Relaxed structures: P-3m1 BaMg2Bi2(0001) on Fm-3m Ba2MgWO6(100)

5 cells of BaMg2Bi2(0001) on 3 of Ba2MgWO6(100), with [1-100] along [001]; the film is strained by −0.3% and −4.1% in the plane and +1.7% along its normal. The learned potential PET-MAD placed the film on the substrate, for up to three pairs of terminations. DFT then relaxed up to 6 Å on each side of the interface, with the rest of the substrate held and the rest of the film rigid, and the same atoms of each slab alone.

The interface (45 Ba, 30 Bi, 45 Mg, 90 O and 15 W atoms), relaxed in r2SCAN+rVV10:
225
Lattice="5.7104 5.7104 0 -11.4208 5.7104 0 0 0 57.6" pbc="T T F"
O -1.329 1.331 7.045
O -7.04 4.378 7.042
O -4.377 4.377 7.044
O -1.329 4.378 7.042
O 1.334 4.377 7.044
O -10.088 7.04 7.038
O -7.039 7.041 7.045
O -4.377 7.04 7.038
O -1.329 7.041 7.045
O 1.333 7.04 7.038
O -7.04 10.089 7.042
O -4.377 10.087 7.044
Mg -2.853 2.856 7.056
Mg 2.858 2.856 7.056
Mg -2.853 8.567 7.056
W -11.419 5.709 7.219
W -5.708 5.709 7.219
W 0.002 5.709 7.219
Ba -5.708 2.855 9.001
Ba 0.002 2.855 9.001
O -11.417 5.709 9.049
Ba -8.563 5.713 8.998
O -5.707 5.709 9.049
Ba -2.852 5.713 8.998
O 0.004 5.709 9.049
Ba 2.858 5.713 8.998
Ba -5.708 8.565 9.001
O -2.856 2.853 9.141
O -8.566 8.564 9.141
O -2.856 8.564 9.141
O -1.494 1.49 11.083
O 1.493 1.492 11.082
W -2.856 2.855 11.076
W 2.855 2.855 11.076
O -7.202 4.215 11.081
O -4.217 4.217 11.082
O -1.491 4.215 11.081
O 1.493 4.217 11.082
Mg -5.711 5.71 11.131
Mg -0.001 5.71 11.131
Mg 5.71 5.71 11.131
O -7.205 7.2 11.083
O -4.217 7.203 11.082
O -1.494 7.2 11.083
O 1.493 7.203 11.082
W -2.856 8.566 11.076
O -7.202 9.926 11.081
O -4.217 9.927 11.082
O -2.855 2.855 13.011
O 2.855 2.855 13.011
O -2.855 8.566 13.011
Ba -5.71 2.855 13.1
Ba 0 2.855 13.1
Ba -8.566 5.71 13.1
Ba -2.855 5.71 13.1
Ba 2.855 5.71 13.1
Ba -5.71 8.566 13.1
O 0 0 13.189
O -5.71 5.71 13.189
O 0 5.71 13.189
W 0 0 15.119
O -1.365 1.365 15.119
O 1.365 1.365 15.119
Mg -2.855 2.855 15.119
Mg 2.855 2.855 15.119
O -7.075 4.346 15.119
O -4.346 4.346 15.119
O -1.365 4.346 15.119
O 1.365 4.346 15.119
O 4.346 4.346 15.119
W -5.71 5.71 15.119
W 0 5.71 15.119
O -7.075 7.075 15.119
O -4.346 7.075 15.119
O -1.365 7.075 15.119
O 1.365 7.075 15.119
Mg -2.855 8.566 15.119
O -4.346 10.056 15.119
O 0 0 17.049
O -5.71 5.71 17.049
O 0 5.71 17.049
Ba -5.71 2.855 17.138
Ba 0 2.855 17.138
Ba -8.566 5.71 17.138
Ba -2.855 5.71 17.138
Ba 2.855 5.71 17.138
Ba -5.71 8.566 17.138
O -2.855 2.855 17.227
O 2.855 2.855 17.227
O -2.855 8.566 17.227
Mg 0 0 19.157
O -1.49 1.49 19.157
O 1.49 1.49 19.157
W -2.855 2.855 19.157
W 2.855 2.855 19.157
O -7.201 4.22 19.157
O -4.22 4.22 19.157
O -1.49 4.22 19.157
O 1.49 4.22 19.157
O 4.22 4.22 19.157
Mg -5.71 5.71 19.157
Mg 0 5.71 19.157
O -7.201 7.201 19.157
O -4.22 7.201 19.157
O -1.49 7.201 19.157
O 1.49 7.201 19.157
W -2.855 8.566 19.157
O -4.22 9.93 19.157
O -2.873 2.868 21.087
O 2.851 2.858 21.078
Ba -5.713 8.564 21.148
O -2.834 8.556 21.086
Ba -0.005 2.872 21.16
Ba -8.582 5.709 21.159
Ba -2.836 5.706 21.179
Ba 2.85 5.713 21.177
O 5.685 5.707 21.19
Ba 0.005 8.557 21.202
O -5.722 5.665 21.296
O 0.042 5.752 21.336
O -1.385 1.367 23.125
O 1.352 1.363 23.093
O 4.321 4.343 23.134
W 5.679 5.719 23.119
O -4.359 10.059 23.108
O -1.331 4.378 23.19
W -5.729 5.698 23.204
O -7.087 7.043 23.189
O -4.358 7.054 23.152
Mg -2.844 2.85 23.321
O -7.075 4.343 23.29
O -4.379 4.33 23.261
O 1.395 4.375 23.268
W 0.049 5.728 23.265
O -1.314 7.102 23.278
O 1.383 7.081 23.343
Mg -8.575 8.551 23.262
Mg -2.862 8.569 23.282
O -0.009 0.018 24.996
Ba 0.067 2.78 25.049
Ba -2.851 5.75 25.022
Ba -5.777 8.649 25
Ba -8.665 5.64 25.143
O -5.671 5.809 25.215
O -0.033 5.649 25.27
Ba -5.71 2.867 25.398
O -2.722 2.922 25.372
Ba 2.973 5.703 25.429
O -8.58 8.425 25.37
O -2.997 8.554 25.372
Mg -5.582 6.151 27.246
Mg -2.514 3.115 27.284
Mg -8.535 8.198 27.341
Mg -3.255 8.559 27.33
Mg -0.167 5.43 27.394
Bi -6.108 9.258 28.346
Bi -2.944 5.878 28.45
Bi 0.227 2.705 28.465
Bi -7.722 5.058 28.552
Bi 1.509 7.192 28.664
Ba 2.379 4.517 30.688
Ba -10.319 5.718 30.694
Ba -1.124 8.018 30.741
Ba -2.263 3.375 30.921
Ba -5.679 6.812 30.877
Bi -1.47 0.759 33.01
Bi -4.896 4.185 33.01
Bi -0.328 5.327 33.01
Bi -8.322 7.612 33.01
Bi -3.754 8.754 33.01
Mg 0.451 2.682 33.981
Mg -7.543 4.966 33.981
Mg -2.975 6.108 33.981
Mg 1.593 7.25 33.981
Mg -6.401 9.534 33.981
Mg -4.917 4.158 35.969
Mg -0.349 5.3 35.969
Mg 4.22 6.442 35.969
Mg -8.343 7.585 35.969
Mg -3.775 8.727 35.969
Bi 0.43 2.656 36.941
Bi -7.565 4.94 36.941
Bi -2.997 6.082 36.941
Bi 1.572 7.224 36.941
Bi -6.423 9.508 36.941
Ba -2.233 3.42 39.171
Ba 2.335 4.562 39.171
Ba -10.228 5.704 39.171
Ba -5.659 6.846 39.171
Ba -1.091 7.989 39.171
Bi -1.47 0.759 41.398
Bi -4.896 4.185 41.398
Bi -0.328 5.327 41.398
Bi -8.322 7.612 41.398
Bi -3.754 8.754 41.398
Mg 0.451 2.682 42.37
Mg -7.543 4.966 42.37
Mg -2.975 6.108 42.37
Mg 1.593 7.25 42.37
Mg -6.401 9.534 42.37
Mg -4.917 4.158 44.358
Mg -0.349 5.3 44.358
Mg 4.22 6.442 44.358
Mg -8.343 7.585 44.358
Mg -3.775 8.727 44.358
Bi 0.43 2.656 45.33
Bi -7.565 4.94 45.33
Bi -2.997 6.082 45.33
Bi 1.572 7.224 45.33
Bi -6.423 9.508 45.33
Ba -2.213 3.438 47.574
Ba 2.355 4.58 47.574
Ba -10.208 5.722 47.574
Ba -5.639 6.864 47.574
Ba -1.071 8.006 47.574
Bi -1.446 0.778 49.908
Bi -4.872 4.204 49.908
Bi -0.303 5.347 49.908
Bi -8.298 7.631 49.908
Bi -3.73 8.773 49.908
Mg 0.479 2.708 50.531
Mg -7.516 4.992 50.531
Mg -2.947 6.134 50.531
Mg 1.621 7.276 50.531
Mg -6.373 9.561 50.531

The strained slab of P-3m1 BaMg2Bi2(0001) alone (15 Ba, 30 Bi and 30 Mg atoms), relaxed in r2SCAN+rVV10:
75
Lattice="5.7104 5.7104 0 -11.4208 5.7104 0 0 0 35.84" pbc="T T F"
Mg -4.978 4.115 6.555
Mg -0.41 5.257 6.555
Mg 4.158 6.399 6.556
Mg -8.404 7.541 6.555
Mg -3.837 8.684 6.555
Bi 0.377 2.616 7.188
Bi -7.617 4.901 7.187
Bi -3.049 6.042 7.187
Bi 1.52 7.184 7.189
Bi -6.475 9.468 7.188
Ba -2.276 3.386 9.525
Ba 2.291 4.528 9.525
Ba -10.271 5.67 9.528
Ba -5.703 6.813 9.523
Ba -1.135 7.955 9.523
Bi -1.491 0.745 11.764
Bi -4.918 4.171 11.764
Bi -0.349 5.313 11.764
Bi -8.344 7.597 11.764
Bi -3.775 8.739 11.764
Mg 0.43 2.668 12.735
Mg -7.565 4.952 12.735
Mg -2.996 6.094 12.735
Mg 1.572 7.236 12.735
Mg -6.423 9.52 12.735
Mg -4.938 4.144 14.724
Mg -0.37 5.286 14.724
Mg 4.199 6.428 14.724
Mg -8.364 7.57 14.724
Mg -3.796 8.712 14.724
Bi 0.409 2.641 15.695
Bi -7.586 4.926 15.695
Bi -3.018 6.068 15.695
Bi 1.551 7.21 15.695
Bi -6.444 9.494 15.695
Ba -2.254 3.406 17.925
Ba 2.314 4.548 17.925
Ba -10.249 5.69 17.925
Ba -5.68 6.832 17.925
Ba -1.112 7.974 17.925
Bi -1.491 0.745 20.153
Bi -4.918 4.171 20.153
Bi -0.349 5.313 20.153
Bi -8.344 7.597 20.153
Bi -3.775 8.739 20.153
Mg 0.43 2.668 21.124
Mg -7.565 4.952 21.124
Mg -2.996 6.094 21.124
Mg 1.572 7.236 21.124
Mg -6.423 9.52 21.124
Mg -4.938 4.144 23.113
Mg -0.37 5.286 23.113
Mg 4.199 6.428 23.113
Mg -8.364 7.57 23.113
Mg -3.796 8.712 23.113
Bi 0.409 2.641 24.084
Bi -7.586 4.926 24.084
Bi -3.018 6.068 24.084
Bi 1.551 7.21 24.084
Bi -6.444 9.494 24.084
Ba -2.234 3.424 26.329
Ba 2.334 4.566 26.329
Ba -10.229 5.708 26.329
Ba -5.661 6.85 26.329
Ba -1.092 7.992 26.329
Bi -1.467 0.764 28.663
Bi -4.893 4.19 28.663
Bi -0.325 5.332 28.663
Bi -8.319 7.616 28.663
Bi -3.751 8.758 28.663
Mg 0.458 2.694 29.285
Mg -7.537 4.978 29.285
Mg -2.968 6.12 29.285
Mg 1.6 7.262 29.285
Mg -6.395 9.546 29.285

The interface (45 Ba, 30 Bi, 45 Mg, 90 O and 15 W atoms), relaxed in r2SCAN+rVV10:
225
Lattice="5.7104 5.7104 0 -11.4208 5.7104 0 0 0 57.6" pbc="T T F"
O -5.719 5.709 7.174
O -0.009 5.709 7.174
O 5.702 5.709 7.174
Ba -5.708 2.854 7.357
O -2.854 2.852 7.386
Ba 0.002 2.854 7.357
Ba -8.556 5.715 7.358
Ba -2.845 5.715 7.358
Ba 2.865 5.715 7.358
O -8.565 8.562 7.386
Ba -5.708 8.564 7.357
O -2.854 8.562 7.386
Mg 0 0 9.218
Mg -5.711 5.711 9.218
Mg 0 5.711 9.218
O -1.496 1.493 9.313
O 1.496 1.495 9.311
W -2.855 2.856 9.316
W 2.856 2.856 9.316
O -7.204 4.214 9.31
O -4.214 4.214 9.31
O -1.493 4.214 9.31
O 1.496 4.214 9.31
O -7.206 7.203 9.313
O -4.214 7.205 9.311
O -1.496 7.203 9.313
O 1.496 7.205 9.311
W -2.855 8.567 9.316
O -7.204 9.924 9.31
O -4.214 9.924 9.31
O -2.854 2.855 11.249
O 2.856 2.855 11.249
O -2.854 8.566 11.249
Ba -5.71 2.856 11.345
Ba 0 2.856 11.345
Ba -8.564 5.713 11.344
Ba -2.854 5.713 11.344
Ba 2.857 5.713 11.344
Ba -5.71 8.567 11.345
O -5.71 5.708 11.437
O 0.001 5.708 11.437
O -5.71 11.418 11.437
W 0 0 13.359
O -1.365 1.365 13.359
O 1.365 1.365 13.359
Mg -2.855 2.855 13.359
Mg 2.855 2.855 13.359
O -7.075 4.346 13.359
O -4.346 4.346 13.359
O -1.365 4.346 13.359
O 1.365 4.346 13.359
O 4.346 4.346 13.359
W -5.71 5.71 13.359
W 0 5.71 13.359
O -7.075 7.075 13.359
O -4.346 7.075 13.359
O -1.365 7.075 13.359
O 1.365 7.075 13.359
Mg -2.855 8.566 13.359
O -4.346 10.056 13.359
O 0 0 15.289
O -5.71 5.71 15.289
O 0 5.71 15.289
Ba -5.71 2.855 15.378
Ba 0 2.855 15.378
Ba -8.566 5.71 15.378
Ba -2.855 5.71 15.378
Ba 2.855 5.71 15.378
Ba -5.71 8.566 15.378
O -2.855 2.855 15.467
O 2.855 2.855 15.467
O -2.855 8.566 15.467
Mg 0 0 17.397
O -1.49 1.49 17.397
O 1.49 1.49 17.397
W -2.855 2.855 17.397
W 2.855 2.855 17.397
O -7.201 4.22 17.397
O -4.22 4.22 17.397
O -1.49 4.22 17.397
O 1.49 4.22 17.397
O 4.22 4.22 17.397
Mg -5.71 5.71 17.397
Mg 0 5.71 17.397
O -7.201 7.201 17.397
O -4.22 7.201 17.397
O -1.49 7.201 17.397
O 1.49 7.201 17.397
W -2.855 8.566 17.397
O -4.22 9.93 17.397
O -2.855 2.855 19.327
O 2.855 2.855 19.327
O -2.855 8.566 19.327
Ba -5.71 2.855 19.416
Ba 0 2.855 19.416
Ba -8.566 5.71 19.416
Ba -2.855 5.71 19.416
Ba 2.855 5.71 19.416
Ba -5.71 8.566 19.416
O 0 0 19.504
O -5.71 5.71 19.504
O 0 5.71 19.504
W 0.014 0.013 21.43
O -1.35 1.373 21.417
Mg -2.837 2.839 21.433
Mg 2.843 2.864 21.44
O -7.078 4.347 21.448
O -4.36 4.333 21.429
O -1.365 4.36 21.445
O 1.352 4.355 21.442
O 4.342 4.352 21.434
W -5.717 5.694 21.438
W -0.004 5.722 21.433
O -10.038 7.079 21.419
O -7.072 7.068 21.445
O -1.361 7.083 21.419
O 1.364 7.073 21.432
Mg -2.86 8.574 21.416
O -4.343 10.052 21.425
O -4.353 7.056 21.457
O -11.392 5.73 23.324
O -5.71 5.668 23.406
Ba -2.862 5.651 23.42
Ba 2.852 5.673 23.442
O -0.019 5.76 23.388
Ba -5.808 8.561 23.421
Ba -5.671 2.842 23.51
O -2.89 2.884 23.519
Ba 0.073 2.893 23.527
Ba -8.54 5.83 23.518
O -2.779 8.5 23.517
O 2.809 2.85 23.631
O -1.447 1.455 25.149
O -4.196 10.005 25.138
Mg -5.723 11.394 25.345
W -2.752 2.759 25.444
W -3.012 8.596 25.357
O -1.481 4.234 25.471
Mg -5.709 5.609 25.537
Mg -0.064 5.705 25.489
O 1.556 7.199 25.548
O -7.098 9.899 25.46
W 2.904 2.935 25.646
O -7.117 3.958 25.604
O -4.02 4.242 25.599
O 1.632 4.428 25.593
O -1.949 7.002 25.615
O -7.178 7.239 25.595
O -4.489 7.426 25.586
O 1.461 1.579 25.655
Mg -2.662 5.419 26.867
Mg -5.848 8.041 27.097
Mg 2.198 5.759 27.187
Mg 1.111 1.335 27.645
Mg -6.702 3.45 27.577
Bi -1.716 2.109 28.28
Bi -3.867 9.891 28.321
Bi 3.05 3.18 28.5
Bi -5.092 5.576 28.539
Bi -0.381 6.445 28.488
Ba -4.245 2.801 30.632
Ba 4.93 5.119 30.619
Ba 0.29 3.913 30.68
Ba -7.676 6.172 30.694
Ba -3.062 7.333 30.659
Bi 1.117 1.284 32.88
Bi -6.877 3.569 32.88
Bi -2.309 4.711 32.88
Bi 2.259 5.853 32.88
Bi -5.735 8.137 32.88
Mg -1.53 2.065 33.851
Mg 3.038 3.207 33.851
Mg -4.956 5.491 33.851
Mg -0.388 6.633 33.851
Mg -3.814 10.06 33.851
Mg 1.096 1.257 35.84
Mg -6.898 3.541 35.84
Mg -2.33 4.684 35.84
Mg 2.238 5.826 35.84
Mg -5.756 8.11 35.84
Bi -1.551 2.039 36.811
Bi 3.017 3.181 36.811
Bi -4.978 5.465 36.811
Bi -0.409 6.607 36.811
Bi -3.836 10.033 36.811
Ba -4.214 2.803 39.041
Ba 0.354 3.945 39.041
Ba 4.923 5.088 39.041
Ba -7.64 6.23 39.041
Ba -3.072 7.372 39.041
Bi 1.117 1.284 41.269
Bi -6.877 3.569 41.269
Bi -2.309 4.711 41.269
Bi 2.259 5.853 41.269
Bi -5.735 8.137 41.269
Mg -1.53 2.065 42.24
Mg 3.038 3.207 42.24
Mg -4.956 5.491 42.24
Mg -0.388 6.633 42.24
Mg -3.814 10.06 42.24
Mg 1.096 1.257 44.229
Mg -6.898 3.541 44.229
Mg -2.33 4.684 44.229
Mg 2.238 5.826 44.229
Mg -5.756 8.11 44.229
Bi -1.551 2.039 45.2
Bi 3.017 3.181 45.2
Bi -4.978 5.465 45.2
Bi -0.409 6.607 45.2
Bi -3.836 10.033 45.2
Ba -4.194 2.821 47.445
Ba 0.374 3.963 47.445
Ba 4.942 5.105 47.445
Ba -7.62 6.247 47.445
Ba -3.052 7.39 47.445
Bi 1.142 1.303 49.779
Bi -6.853 3.588 49.779
Bi -2.285 4.73 49.779
Bi 2.284 5.872 49.779
Bi -5.711 8.156 49.779
Mg -1.502 2.091 50.401
Mg 3.066 3.233 50.401
Mg -4.928 5.518 50.401
Mg -0.36 6.66 50.401
Mg -3.786 10.086 50.401

The interface (45 Ba, 30 Bi, 45 Mg, 90 O and 15 W atoms), relaxed in r2SCAN+rVV10:
225
Lattice="5.7104 5.7104 0 -11.4208 5.7104 0 0 0 60.48" pbc="T T F"
O -2.853 2.858 7.658
O 2.858 2.857 7.658
O -2.853 8.568 7.658
Ba -5.713 2.857 7.792
Ba -0.002 2.857 7.792
Ba -5.713 8.568 7.792
O -1.428 1.503 9.549
O 1.432 1.504 9.548
W -2.855 2.855 9.483
W 2.855 2.855 9.483
O -7.14 4.206 9.548
O -4.278 4.206 9.549
O -1.429 4.206 9.548
O 1.432 4.206 9.549
O -7.139 7.213 9.549
O -4.279 7.214 9.548
O -1.428 7.213 9.549
O 1.432 7.214 9.548
W -2.855 8.565 9.483
O -7.139 9.917 9.548
O -4.278 9.916 9.549
Mg 0.001 0.001 9.777
Mg -5.709 5.711 9.777
Mg 0.001 5.711 9.777
O -2.854 2.855 11.472
Ba -8.566 5.711 11.546
Ba -2.855 5.711 11.546
Ba 2.855 5.711 11.546
O -8.564 8.565 11.472
O -2.854 8.565 11.472
Ba -5.711 2.856 11.633
Ba 0 2.856 11.633
Ba -5.711 8.567 11.633
O -5.71 5.708 11.737
O 0 5.708 11.737
O -5.71 11.418 11.737
W 0 0 13.652
O -1.365 1.365 13.652
O 1.365 1.365 13.652
Mg -2.855 2.855 13.652
Mg 2.855 2.855 13.652
O -7.075 4.346 13.652
O -4.346 4.346 13.652
O -1.365 4.346 13.652
O 1.365 4.346 13.652
O 4.346 4.346 13.652
W -5.71 5.71 13.652
W 0 5.71 13.652
O -7.075 7.075 13.652
O -4.346 7.075 13.652
O -1.365 7.075 13.652
O 1.365 7.075 13.652
Mg -2.855 8.566 13.652
O -4.346 10.056 13.652
O 0 0 15.582
O -5.71 5.71 15.582
O 0 5.71 15.582
Ba -5.71 2.855 15.671
Ba 0 2.855 15.671
Ba -8.566 5.71 15.671
Ba -2.855 5.71 15.671
Ba 2.855 5.71 15.671
Ba -5.71 8.566 15.671
O -2.855 2.855 15.76
O 2.855 2.855 15.76
O -2.855 8.566 15.76
Mg 0 0 17.69
O -1.49 1.49 17.69
O 1.49 1.49 17.69
W -2.855 2.855 17.69
W 2.855 2.855 17.69
O -7.201 4.22 17.69
O -4.22 4.22 17.69
O -1.49 4.22 17.69
O 1.49 4.22 17.69
O 4.22 4.22 17.69
Mg -5.71 5.71 17.69
Mg 0 5.71 17.69
O -7.201 7.201 17.69
O -4.22 7.201 17.69
O -1.49 7.201 17.69
O 1.49 7.201 17.69
W -2.855 8.566 17.69
O -4.22 9.93 17.69
O -2.855 2.855 19.62
O 2.855 2.855 19.62
O -2.855 8.566 19.62
Ba -5.71 2.855 19.709
Ba 0 2.855 19.709
Ba -8.566 5.71 19.709
Ba -2.855 5.71 19.709
Ba 2.855 5.71 19.709
Ba -5.71 8.566 19.709
O 0 0 19.798
O -5.71 5.71 19.798
O 0 5.71 19.798
W 0 0 21.728
O -1.365 1.365 21.728
O 1.365 1.365 21.728
Mg -2.855 2.855 21.728
Mg 2.855 2.855 21.728
O -7.075 4.346 21.728
O -4.346 4.346 21.728
O -1.365 4.346 21.728
O 1.365 4.346 21.728
O 4.346 4.346 21.728
W -5.71 5.71 21.728
W 0 5.71 21.728
O -7.075 7.075 21.728
O -4.346 7.075 21.728
O -1.365 7.075 21.728
O 1.365 7.075 21.728
Mg -2.855 8.566 21.728
O -4.346 10.056 21.728
O -5.713 5.707 23.639
O -0.021 0.014 23.658
Ba -5.705 2.854 23.735
O 0.025 5.71 23.654
Ba -5.71 8.556 23.733
Ba -0.001 2.851 23.756
Ba -8.568 5.713 23.825
Ba -2.857 5.709 23.827
O -2.846 2.844 23.913
O 2.832 2.857 23.923
Ba 2.859 5.705 23.857
O -2.842 8.565 23.875
Mg -5.713 5.672 25.614
Mg 0.003 5.696 25.615
Mg -5.715 11.414 25.636
O -4.295 4.195 25.718
O -7.153 7.184 25.725
O 1.432 1.506 25.84
O -7.152 4.178 25.781
O -1.426 4.203 25.767
O -4.224 7.192 25.773
O -1.446 7.206 25.811
W -2.834 8.571 25.813
O -7.162 9.891 25.834
O -4.263 9.9 25.754
O -1.486 1.522 25.924
W -2.884 2.887 25.857
O 1.477 4.188 25.911
O 1.468 7.214 25.87
W -8.544 8.533 25.872
Ba -5.628 8.471 27.539
Ba -0.014 2.885 27.624
O -2.942 3.197 27.738
Ba -0.064 8.403 27.702
O -2.89 8.645 27.723
O -8.417 8.367 27.769
Mg -3.252 4.183 29.402
Mg -8.022 7.701 29.576
Mg -2.853 9.113 29.627
Bi -6.421 5.268 30.267
Mg 0.665 5.472 30.463
Mg -0.626 0.754 30.564
Bi -1.965 6.369 30.587
Bi -5.559 9.549 30.835
Bi -3.194 1.727 30.944
Bi 1.229 2.802 31.112
Ba -4.682 6.973 32.949
Ba -9.169 5.81 33.021
Ba -0.186 8.303 32.965
Ba -1.361 3.667 33.18
Ba 3.297 4.702 33.203
Bi -0.498 0.962 35.299
Bi -3.924 4.388 35.299
Bi 0.644 5.53 35.299
Bi -7.35 7.815 35.299
Bi -2.782 8.957 35.299
Mg -3.145 1.743 36.271
Mg 1.424 2.885 36.271
Mg -6.571 5.169 36.271
Mg -2.003 6.311 36.271
Mg -5.429 9.737 36.271
Mg -0.518 0.935 38.259
Mg -3.945 4.361 38.259
Mg 0.624 5.503 38.259
Mg -7.371 7.788 38.259
Mg -2.803 8.93 38.259
Bi -3.166 1.717 39.23
Bi 1.402 2.859 39.23
Bi -6.592 5.143 39.23
Bi -2.024 6.285 39.23
Bi -5.45 9.711 39.23
Ba -1.261 3.623 41.461
Ba 3.308 4.765 41.461
Ba -9.255 5.907 41.461
Ba -4.687 7.049 41.461
Ba -0.118 8.192 41.461
Bi -0.498 0.962 43.688
Bi -3.924 4.388 43.688
Bi 0.644 5.53 43.688
Bi -7.35 7.815 43.688
Bi -2.782 8.957 43.688
Mg -3.145 1.743 44.66
Mg 1.424 2.885 44.66
Mg -6.571 5.169 44.66
Mg -2.003 6.311 44.66
Mg -5.429 9.737 44.66
Mg -0.518 0.935 46.648
Mg -3.945 4.361 46.648
Mg 0.624 5.503 46.648
Mg -7.371 7.788 46.648
Mg -2.803 8.93 46.648
Bi -3.166 1.717 47.619
Bi 1.402 2.859 47.619
Bi -6.592 5.143 47.619
Bi -2.024 6.285 47.619
Bi -5.45 9.711 47.619
Ba -1.241 3.641 49.864
Ba 3.328 4.783 49.864
Ba -9.235 5.925 49.864
Ba -4.667 7.067 49.864
Ba -0.099 8.209 49.864
Bi -0.473 0.981 52.198
Bi -3.899 4.407 52.198
Bi 0.669 5.55 52.198
Bi -7.326 7.834 52.198
Bi -2.757 8.976 52.198
Mg -3.117 1.769 52.82
Mg 1.451 2.911 52.82
Mg -6.543 5.195 52.82
Mg -1.975 6.337 52.82
Mg -5.401 9.764 52.82
